Relaxed structures: P-4m2 InGaP2(001) [zincblende (100)] on P4/nmm PbClF(001)

2 cells of InGaP2(001) on 2 of PbClF(001), with [110] along [110]; the film is strained by +2.6% and +2.6% in the plane and −2.7% along its normal. The learned potential PET-MAD placed the film on the substrate, for up to three pairs of terminations. DFT then relaxed up to 6 Å on each side of the interface, with the rest of the substrate held and the rest of the film rigid, and the same atoms of each slab alone.

The interface (12 Cl, 12 F, 8 Ga, 8 In, 16 P and 12 Pb atoms), relaxed in r2SCAN+rVV10:
68
Lattice="4.0876 4.0876 0 -4.0876 4.0876 0 0 0 56" pbc="T T F"
Cl -2.038 4.093 7.162
Cl 2.05 4.093 7.162
Pb -0.006 2.035 8.248
Pb -0.006 6.123 8.248
F 0.001 0.006 9.744
F -2.042 2.047 9.74
F 2.046 2.047 9.74
F 0.001 4.093 9.744
Pb -2.044 4.089 11.226
Pb 2.044 4.089 11.226
Cl 0 2.044 12.293
Cl 0 6.131 12.293
Cl -2.044 4.088 14.434
Cl 2.044 4.088 14.434
Pb 0 2.044 15.479
Pb 0 6.131 15.479
F 0 0 16.961
F -2.044 2.044 16.961
F 2.044 2.044 16.961
F 0 4.088 16.961
Pb -2.044 4.088 18.442
Pb 2.044 4.088 18.442
Cl 0 2.044 19.487
Cl 0 6.131 19.487
Cl -2.044 4.088 21.628
Cl 2.044 4.088 21.628
Pb 0.012 2.043 22.681
Pb -0.018 6.132 22.681
F 2.043 2.044 24.153
F -0.003 4.089 24.164
F 4.085 4.088 24.166
F 2.042 6.132 24.161
Pb -2.046 4.06 25.644
Pb 2.041 4.117 25.644
Cl 0.138 2.044 26.692
Cl -0.145 6.133 26.695
Ga 2.036 2.043 28.648
P -2.05 3.925 28.94
P 2.037 4.248 28.941
In -0.007 4.086 30.495
In 4.081 4.087 30.495
P -0.004 2.042 32.012
P -0.007 6.13 32.012
Ga 2.038 2.044 33.282
Ga 2.038 6.131 33.282
P -2.052 4.088 34.553
P 2.036 4.088 34.553
In -0.008 4.088 36.06
In 4.079 4.088 36.06
P -0.005 2.044 37.565
P -0.005 6.131 37.565
Ga 2.038 2.044 38.838
Ga 2.038 6.131 38.838
P -2.052 4.088 40.11
P 2.036 4.088 40.11
In -0.008 4.088 41.617
In 4.079 4.088 41.617
P -0.005 2.044 43.122
P -0.005 6.131 43.122
Ga 2.038 2.044 44.395
Ga 2.038 6.131 44.395
P -2.052 4.095 45.659
P 2.035 4.082 45.658
In -0.007 4.09 47.175
In 4.079 4.09 47.174
Ga -2.046 2.046 48.845
P 0.144 2.045 48.773
P -0.149 6.136 48.772

The strained slab of P-4m2 InGaP2(001) [zincblende (100)] alone (8 Ga, 8 In and 16 P atoms), relaxed in r2SCAN+rVV10:
32
Lattice="4.0876 4.0876 0 -4.0876 4.0876 0 0 0 33.6" pbc="T T F"
Ga 2.039 2.047 6.796
P -2.047 3.944 6.859
P 2.038 4.237 6.861
In -0.007 4.088 8.46
In 4.082 4.089 8.458
P -0.012 2.044 9.976
P 0.001 6.133 9.975
Ga 2.038 2.045 11.241
Ga 2.038 6.133 11.241
P -2.052 4.089 12.513
P 2.036 4.089 12.513
In -0.008 4.09 14.02
In 4.079 4.09 14.02
P -0.005 2.045 15.525
P -0.005 6.133 15.525
Ga 2.038 2.045 16.798
Ga 2.038 6.133 16.798
P -2.052 4.089 18.07
P 2.036 4.089 18.07
In -0.008 4.09 19.576
In 4.079 4.09 19.576
P -0.005 2.045 21.081
P -0.005 6.133 21.081
Ga 2.038 2.045 22.355
Ga 2.038 6.133 22.355
P -2.052 4.097 23.618
P 2.035 4.083 23.617
In -0.007 4.092 25.135
In 4.079 4.092 25.133
P 0.144 2.047 26.733
P -0.149 6.137 26.732
Ga -2.046 2.047 26.804

The interface (12 Cl, 12 F, 8 Ga, 8 In, 16 P and 12 Pb atoms), relaxed in r2SCAN+rVV10:
68
Lattice="4.0876 4.0876 0 -4.0876 4.0876 0 0 0 56" pbc="T T F"
Cl -2.038 4.093 7.172
Cl 2.05 4.093 7.172
Pb -0.006 2.035 8.258
Pb -0.006 6.123 8.258
F 0.001 0.006 9.754
F -2.042 2.047 9.751
F 2.046 2.047 9.751
F 0.001 4.093 9.754
Pb -2.044 4.089 11.236
Pb 2.044 4.089 11.236
Cl 0 2.044 12.303
Cl 0 6.131 12.303
Cl -2.044 4.088 14.444
Cl 2.044 4.088 14.444
Pb 0 2.044 15.489
Pb 0 6.131 15.489
F 0 0 16.971
F -2.044 2.044 16.971
F 2.044 2.044 16.971
F 0 4.088 16.971
Pb -2.044 4.088 18.452
Pb 2.044 4.088 18.452
Cl 0 2.044 19.497
Cl 0 6.131 19.497
Cl -2.044 4.088 21.638
Cl 2.044 4.088 21.638
Pb -0.023 2.044 22.691
Pb 0.017 6.131 22.691
F 2.042 2.044 24.178
F -0.002 4.088 24.176
F 4.085 4.088 24.176
F 2.042 6.132 24.163
Pb -2.046 4.125 25.656
Pb 2.041 4.051 25.657
Cl -0.107 2.045 26.67
Cl 0.101 6.133 26.67
In 2.041 6.133 28.764
P 2.04 3.765 29.114
P -2.048 4.414 29.114
Ga -0.004 4.089 30.453
Ga 4.083 4.089 30.453
P -0.018 2.045 31.753
P 0.01 6.132 31.754
In 2.04 2.046 33.262
In 2.04 6.133 33.262
P -2.045 4.089 34.767
P 2.043 4.089 34.767
Ga -0.001 0.001 36.04
Ga -0.001 4.089 36.04
P -0.004 2.045 37.312
P -0.004 6.133 37.312
In 2.04 2.046 38.819
In 2.04 6.133 38.819
P -2.045 4.089 40.324
P 2.043 4.089 40.324
Ga -0.001 0.001 41.597
Ga -0.001 4.089 41.597
P -0.004 2.045 42.869
P -0.004 6.133 42.869
In 2.04 2.046 44.376
In 2.04 6.133 44.376
P -2.045 4.101 45.878
P 2.044 4.078 45.88
Ga -0.002 0.007 47.18
Ga 0.001 4.093 47.178
P -0.322 2.053 48.537
P 0.324 6.14 48.541
In -2.042 6.124 48.832

The strained slab of P-4m2 InGaP2(001) [zincblende (100)] alone (8 Ga, 8 In and 16 P atoms), relaxed in r2SCAN+rVV10:
32
Lattice="4.0876 4.0876 0 -4.0876 4.0876 0 0 0 33.6" pbc="T T F"
In -2.046 2.046 6.748
P 2.042 3.772 7.073
P -2.046 4.409 7.072
Ga -0.002 0.002 8.434
Ga -0.002 4.089 8.433
P -0.007 2.045 9.734
P 0.004 6.133 9.734
In 2.042 2.044 11.242
In 2.042 6.131 11.242
P -2.042 4.087 12.747
P 2.045 4.087 12.747
Ga -4.086 4.087 14.021
Ga 0.001 4.087 14.021
P -0.001 2.043 15.292
P -0.001 6.131 15.292
In 2.042 2.044 16.799
In 2.042 6.131 16.799
P -2.042 4.087 18.304
P 2.045 4.087 18.304
Ga -4.086 4.087 19.578
Ga 0.001 4.087 19.578
P -0.001 2.043 20.849
P -0.001 6.131 20.849
In 2.042 2.044 22.356
In 2.042 6.131 22.356
P -2.043 4.099 23.858
P 2.047 4.076 23.86
Ga 0.001 0.005 25.161
Ga 0.003 4.091 25.159
P -0.319 2.051 26.517
P 0.326 6.138 26.521
In -2.039 6.122 26.812
